Relaxed structures from a DFT study of the aqueous equilibrium [Co(H2O)6]³⁺ + CH2N5⁻ ⇌ [Co(CH2N5)(H2O)5]²⁺ + H2O; ligand, in any protonation state: 5-aminotetrazolate

They can include metastable forms and fragments. Learned potentials proposed many of the starting structures.

A dissolved species (1 C, 1 Co, 12 H, 5 N and 5 O atoms, charge +2, singlet), relaxed in B3LYP-D4 in a continuum of water:
24
pbc="F F F"
Co -0.426 0.581 0.485
N 2.372 -0.919 -0.852
C 1.159 -1.339 -1.168
N -0.014 -0.867 -0.697
N -1.01 -1.556 -1.296
N -0.533 -2.424 -2.093
N 0.812 -2.317 -2.034
H 2.413 -0.196 -0.12
H 3.197 -1.367 -1.238
O -0.054 1.829 -0.94
O -0.922 2.004 1.721
O -0.833 -0.688 1.877
O 1.332 0.798 1.01
O -2.308 0.533 -0.129
H -0.194 -1.42 1.947
H -2.943 0.481 0.608
H 1.458 0.365 1.869
H 0.777 2.302 -0.753
H -0.117 2.491 1.979
H 1.418 -2.919 -2.593
H -2.447 -0.28 -0.659
H -1.534 2.667 1.351
H -0.863 -0.273 2.758
H -0.741 2.514 -1.032

A dissolved species (1 C, 1 Co, 12 H, 5 N and 5 O atoms, charge +2, singlet), relaxed in B3LYP-D4 in a continuum of water:
24
pbc="F F F"
Co -0.869 0.539 0.272
N 3.569 -1.79 -1.026
C 2.311 -1.593 -0.54
N 1.626 -0.443 -0.633
N 0.505 -0.718 0.031
N 0.478 -1.927 0.501
N 1.612 -2.522 0.158
H 3.849 -2.759 -1.153
H 3.87 -1.163 -1.768
O -1.932 -0.821 1.112
O -1.683 0.078 -1.404
O -0.096 1.027 1.964
O -2.309 1.822 0.559
O 0.237 1.845 -0.584
H -2.293 -0.569 1.982
H -1.368 -1.617 1.251
H -2.139 -0.784 -1.381
H -1.066 0.041 -2.159
H -0.759 1.259 2.641
H 0.495 1.8 1.891
H -2.884 1.912 -0.223
H -2.003 2.722 0.774
H 1.035 1.367 -0.924
H -0.183 2.293 -1.342

A dissolved species (1 C, 1 Co, 12 H, 5 N and 5 O atoms, charge +2, singlet), relaxed in B3LYP-D4 in a continuum of water:
24
pbc="F F F"
Co 0.396 0.345 0.684
N -2.269 -1.05 -0.99
C -1.119 -0.834 -1.605
N 0.008 -0.325 -1.065
N 0.94 -0.25 -2.04
N 0.469 -0.684 -3.138
N -0.807 -1.058 -2.901
H -3.053 -1.47 -1.479
H -2.27 -0.859 0.022
O 1.389 -1.264 1.06
O -0.568 1.965 0.264
O 2.032 1.208 -0.023
O -1.179 -0.299 1.404
O 0.898 0.988 2.455
H -1.394 -1.443 -3.643
H 0.93 -2.084 0.805
H 1.592 -1.353 2.01
H -0.04 2.773 0.402
H -1.356 2.053 0.831
H 2.83 0.976 0.483
H 2.189 0.885 -0.936
H -0.985 -1.111 1.898
H 0.113 0.996 3.034
H 1.254 1.895 2.468

A dissolved species (1 C, 1 Co, 12 H, 5 N and 5 O atoms, charge +2, singlet), relaxed in B3LYP-D4 in a continuum of water:
24
pbc="F F F"
Co -0.47 0.545 0.474
N 0.68 -0.599 -2.574
C 1.04 -1.183 -1.443
N 0.655 -0.854 -0.193
N 1.282 -1.685 0.668
N 2.02 -2.505 0.036
N 1.89 -2.222 -1.277
H -0.06 0.111 -2.495
H 0.98 -0.976 -3.468
O -1.596 1.981 1.17
O -1.915 -0.675 0.83
O 0.283 0.263 2.279
O -1.174 0.817 -1.209
O 0.939 1.819 0.133
H 2.393 -2.755 -1.988
H -2.377 1.643 1.644
H -1.143 2.58 1.792
H -1.659 -1.523 1.238
H -2.352 -0.892 -0.015
H 0.761 -0.592 2.309
H -0.39 0.228 2.982
H -1.633 1.671 -1.189
H 0.706 2.416 -0.601
H 1.138 2.388 0.899

A dissolved species (1 C, 1 Co, 12 H, 5 N and 5 O atoms, charge +2, singlet), relaxed in B3LYP-D4 in a continuum of water:
24
pbc="F F F"
Co 0.416 -0.583 0.406
N -1.817 2.008 0.041
C -1.099 1.58 -0.987
N -0.189 0.587 -0.985
N 0.287 0.453 -2.24
N -0.266 1.296 -3.016
N -1.13 2.014 -2.266
H -1.519 1.651 0.958
H -2.4 2.835 -0.051
O 1.108 -1.831 1.732
O 2.106 0.343 0.412
O 1.06 -1.838 -0.98
O -0.184 0.593 1.696
O -1.294 -1.48 0.365
H -1.691 2.764 -2.675
H 0.434 -2.432 2.098
H 1.514 -1.39 2.501
H 2.874 -0.237 0.566
H 2.089 0.978 1.152
H 1.14 -1.372 -1.838
H 1.937 -2.209 -0.783
H -0.366 0.093 2.507
H -1.787 -1.388 1.199
H -1.225 -2.435 0.186

A dissolved species (1 C, 1 Co, 12 H, 5 N and 5 O atoms, charge +2, singlet), relaxed in B3LYP-D4 in a continuum of water:
24
pbc="F F F"
Co 0.523 0.061 -0.875
N -2.003 -0.62 3.592
C -1.707 -0.197 2.331
N -0.544 -0.423 1.701
N -0.753 0.117 0.502
N -1.936 0.635 0.379
N -2.578 0.459 1.525
H -2.773 -0.141 4.052
H -1.213 -0.828 4.197
O -0.199 -1.625 -1.454
O -0.727 0.925 -2.051
O 1.88 0.068 -2.274
O 1.682 -0.915 0.295
O 1.203 1.765 -0.307
H -0.584 -1.577 -2.349
H 0.478 -2.327 -1.485
H -1.542 1.117 -1.53
H -0.408 1.784 -2.387
H 2.515 -0.668 -2.209
H 1.515 0.024 -3.177
H 1.209 -0.974 1.166
H 2.534 -0.471 0.466
H 1.384 1.834 0.65
H 2.042 1.977 -0.757

A dissolved species (1 C, 1 Co, 12 H, 5 N and 5 O atoms, charge +2, singlet), relaxed in B3LYP-D4 in a continuum of water:
24
pbc="F F F"
Co -0.356 0.65 0.355
N 2.01 -1.807 -0.033
C 1.022 -1.675 -0.906
N 0.041 -0.752 -0.887
N -0.777 -0.989 -1.934
N -0.365 -1.992 -2.599
N 0.754 -2.438 -1.988
H 2.128 -1.019 0.616
H 2.752 -2.482 -0.197
O 0.101 1.944 -0.999
O -0.868 2.094 1.559
O -0.804 -0.684 1.677
O 1.401 0.675 0.918
O -2.235 0.608 -0.265
H -1.708 -0.593 2.027
H -2.285 0.186 -1.147
H 1.434 1.069 1.804
H 1.006 2.26 -0.817
H -0.212 2.814 1.599
H 1.272 -3.241 -2.349
H -2.634 1.491 -0.357
H -1.004 1.809 2.481
H -0.204 -0.663 2.444
H -0.471 2.734 -1.003

A dissolved species (1 C, 1 Co, 12 H, 5 N and 5 O atoms, charge +2, singlet), relaxed in B3LYP-D4 in a continuum of water:
24
pbc="F F F"
Co -0.43 0.58 -0.021
N 1.446 -2.027 1.038
C 1.304 -1.813 -0.341
N 0.598 -0.786 -0.843
N 0.662 -0.878 -2.172
N 1.364 -1.93 -2.467
N 1.782 -2.539 -1.344
H 2.288 -1.569 1.402
H 1.513 -3.025 1.255
O -0.324 1.569 -1.667
O -1.514 2.015 0.729
O -0.551 -0.421 1.598
O -2.028 -0.305 -0.62
O 1.204 1.418 0.552
H -0.072 0.939 -2.384
H -1.167 1.983 -1.928
H -1.022 2.657 1.273
H -2.251 1.7 1.284
H 0.197 -1.127 1.608
H -0.449 0.13 2.395
H -2.461 -0.78 0.113
H -2.698 0.302 -0.988
H 1.399 2.224 0.037
H 1.21 1.682 1.49

A dissolved species (1 C, 1 Co, 12 H, 5 N and 5 O atoms, charge +2, quintet), relaxed in B3LYP-D4 in a continuum of water:
24
pbc="F F F"
Co -0.549 0.263 0.436
N 1.434 -0.71 -2.374
C 1.85 -1.116 -1.194
N 1.221 -0.846 -0.005
N 1.934 -1.418 0.914
N 3.001 -2.042 0.329
N 2.969 -1.87 -0.951
H 0.565 -0.152 -2.432
H 1.959 -0.955 -3.217
O 0.548 2.054 0.393
O -0.126 -0.107 2.475
O -1.62 -1.545 0.2
O -0.988 0.613 -1.653
O -2.324 1.271 0.976
H 0.052 2.886 0.455
H 1.291 2.137 1.014
H 0.692 -0.626 2.583
H -0.022 0.675 3.041
H -2.577 -1.493 0.359
H -1.308 -2.302 0.723
H -1.759 0.123 -1.986
H -1.143 1.542 -1.891
H -2.872 1.583 0.237
H -2.228 2.034 1.57

A dissolved species (1 C, 1 Co, 12 H, 5 N and 5 O atoms, charge +2, quintet), relaxed in B3LYP-D4 in a continuum of water:
24
pbc="F F F"
Co 0.412 0.157 0.583
N -2.018 -0.894 -1.846
C -1.405 0.248 -2.064
N -0.406 0.772 -1.281
N -0.065 1.892 -1.84
N -0.827 2.082 -2.96
N -1.65 1.097 -3.111
H -1.705 -1.48 -1.053
H -2.755 -1.211 -2.479
O 1.141 2.093 0.984
O -0.383 -1.832 0.246
O -1.375 0.572 1.603
O 1.249 -0.395 2.465
O 2.205 -0.356 -0.409
H 1.692 2.191 1.778
H 1.624 2.537 0.268
H 0.254 -2.454 -0.146
H -0.721 -2.271 1.044
H -2.162 0.07 1.332
H -1.343 0.514 2.572
H 0.951 -1.247 2.825
H 2.219 -0.422 2.505
H 2.137 -0.969 -1.16
H 2.931 -0.692 0.143

A dissolved species (1 C, 1 Co, 12 H, 5 N and 5 O atoms, charge +2, quintet), relaxed in B3LYP-D4 in a continuum of water:
24
pbc="F F F"
Co 0.475 -0.077 0.555
N -1.892 0.91 -1.97
C -2.009 -0.302 -1.476
N -1.16 -0.867 -0.556
N -1.613 -2.064 -0.341
N -2.727 -2.264 -1.109
N -2.988 -1.205 -1.802
H -1.077 1.483 -1.691
H -2.571 1.255 -2.652
O -0.78 1.176 1.677
O 0.328 -1.601 2
O 2.103 0.674 1.706
O 1.784 -1.259 -0.612
O 0.621 1.55 -0.874
H -0.368 1.662 2.41
H -1.296 1.832 1.18
H 0.993 -1.59 2.708
H 0.3 -2.514 1.673
H 2.377 1.583 1.501
H 2.918 0.147 1.676
H 1.743 -1.139 -1.575
H 2.727 -1.223 -0.381
H 1.287 1.416 -1.57
H 0.824 2.415 -0.479

A dissolved species (1 C, 1 Co, 12 H, 5 N and 5 O atoms, charge +2, quintet), relaxed in B3LYP-D4 in a continuum of water:
24
pbc="F F F"
Co -0.585 0.812 -0.108
N 3.265 -2.874 0.72
C 2.163 -2.301 0.281
N 1.242 -2.908 -0.544
N 0.328 -2.031 -0.741
N 0.657 -0.881 -0.051
N 1.773 -1.025 0.577
H 3.489 -3.836 0.457
H 3.908 -2.362 1.33
O -1.917 2.474 -0.197
O -1.576 -0.135 -1.749
O 0.409 1.814 1.456
O -1.826 -0.141 1.327
O 0.663 1.811 -1.479
H -2.55 2.545 0.536
H -2.452 2.535 -1.006
H -1.396 -1.093 -1.77
H -2.542 -0.042 -1.762
H 0.432 1.352 2.31
H 0.091 2.711 1.651
H -2.566 0.386 1.671
H -2.207 -0.995 1.067
H 0.708 1.427 -2.37
H 0.488 2.758 -1.608

A dissolved species (1 C, 1 Co, 12 H, 5 N and 5 O atoms, charge +2, quintet), relaxed in B3LYP-D4 in a continuum of water:
24
pbc="F F F"
Co 0.414 0.155 0.58
N -2.025 -0.882 -1.841
C -1.404 0.254 -2.066
N -0.396 0.772 -1.291
N -0.05 1.888 -1.854
N -0.818 2.081 -2.97
N -1.65 1.103 -3.114
H -1.711 -1.471 -1.051
H -2.769 -1.195 -2.469
O 1.141 2.088 0.995
O -0.376 -1.833 0.235
O -1.38 0.578 1.586
O 1.232 -0.419 2.462
O 2.214 -0.341 -0.409
H 1.594 2.202 1.845
H 1.721 2.489 0.327
H 0.259 -2.448 -0.17
H -0.704 -2.281 1.033
H -2.165 0.073 1.317
H -1.354 0.534 2.556
H 0.931 -1.276 2.806
H 2.202 -0.448 2.51
H 2.155 -0.95 -1.163
H 2.939 -0.672 0.145

A dissolved species with 12 outer waters (1 C, 1 Co, 36 H, 5 N and 17 O atoms, charge +2, quintet), relaxed in B3LYP-D4 in a continuum of water:
60
pbc="F F F"
Co -0.439 0.122 0.654
N 3.85 -3.03 1.121
C 2.573 -2.71 1.109
N 1.52 -3.596 1.128
N 0.461 -2.869 1.06
N 0.828 -1.543 1.005
N 2.11 -1.425 1.041
H 4.123 -4.014 1.164
H 4.566 -2.263 0.995
O -1.786 1.755 0.17
O -1.136 -0.957 -1.068
O 0.282 1.175 2.371
O -1.918 -0.74 1.905
O 1.036 1.065 -0.56
H -2.593 1.691 0.733
H -2.078 1.663 -0.769
H -1.726 -1.691 -0.767
H -1.654 -0.368 -1.666
H -0.419 1.682 2.845
H 0.916 1.868 2.082
H -2.654 -0.11 2.084
H -2.308 -1.536 1.476
H 0.761 1.307 -1.483
H 1.316 1.91 -0.131
O -3.565 1.411 2.209
H -4.503 1.585 2.376
H -3.047 2.004 2.804
O -1.633 2.882 3.411
H -1.556 3.32 4.273
H -1.416 3.561 2.73
O 5.441 -0.899 0.539
H 5.593 -0.288 1.276
H 4.817 -0.426 -0.07
O 3.661 0.182 -1.233
H 2.755 0.415 -0.932
H 3.946 0.933 -1.774
O -2.322 -2.938 0.337
H -1.446 -3.272 0.619
H -2.911 -3.718 0.202
O -0.899 4.191 1.1
H -1.254 3.407 0.615
H -1.293 4.972 0.682
O 0.373 1.658 -3.122
H 0.697 2.509 -3.454
H 0.855 0.953 -3.637
O 1.678 -0.382 -4.275
H 1.476 -1.08 -3.599
H 1.283 -0.703 -5.1
O 1.627 3.19 1.011
H 2.409 3.759 1.063
H 0.835 3.779 1.018
O 1.086 -2.121 -2.265
H 0.821 -3.007 -2.549
H 0.279 -1.733 -1.854
O -3.971 -5.102 -0.044
H -4.768 -5.076 0.508
H -4.306 -5.171 -0.952
O -2.177 1.137 -2.446
H -1.32 1.406 -2.865
H -2.875 1.273 -3.103

A dissolved species with 12 outer waters (1 C, 1 Co, 36 H, 5 N and 17 O atoms, charge +2, quintet), relaxed in B3LYP-D4 in a continuum of water:
60
pbc="F F F"
Co -0.509 0.238 -0.588
N -3.214 -0.793 -2.526
C -2.774 0.4 -2.859
N -1.689 1.019 -2.288
N -1.564 2.144 -2.916
N -2.549 2.256 -3.859
N -3.299 1.206 -3.837
H -2.681 -1.343 -1.81
H -4.025 -1.188 -3.008
O 0.41 2.141 -0.22
O -1.435 -1.736 -0.694
O -2.228 0.696 0.542
O 0.666 -0.505 1.059
O 0.829 -0.446 -1.995
H 1.255 2.011 0.281
H 0.644 2.691 -1.009
H -0.765 -2.417 -0.951
H -1.8 -1.96 0.199
H -2.484 -0.053 1.129
H -2.107 1.502 1.094
H 0.201 -0.64 1.928
H 1.4 0.13 1.247
H 1.582 0.111 -2.344
H 1.072 -1.393 -1.981
O -0.933 1.735 4.164
H -1.017 2.243 3.322
H -0.174 2.126 4.623
O -4.827 -2.916 2.691
H -4.709 -3.84 2.962
H -5.215 -2.483 3.468
O 2.718 1.213 -2.856
H 3.368 1.204 -2.117
H 2.223 2.055 -2.777
O 0.936 3.381 -2.56
H 1.004 4.343 -2.658
H 0.027 3.133 -2.849
O 2.586 1.407 1.184
H 3.346 1.227 0.57
H 2.945 1.855 1.964
O 4.412 0.807 -0.694
H 4.48 -0.187 -0.713
H 5.321 1.139 -0.649
O -2.524 -1.721 1.766
H -3.327 -2.153 2.142
H -1.896 -1.56 2.506
O -1.324 2.975 1.743
H -0.648 2.895 1.028
H -1.72 3.855 1.653
O 2.218 -2.73 0.656
H 1.646 -1.954 0.882
H 2.308 -3.25 1.468
O 0.692 -3.194 -1.523
H 1.289 -3.272 -0.741
H 0.746 -4.033 -2.005
O -0.557 -0.838 3.44
H -0.683 0.091 3.777
H -0.051 -1.31 4.118
O 4.44 -1.888 -0.73
H 3.658 -2.209 -0.218
H 4.303 -2.218 -1.631
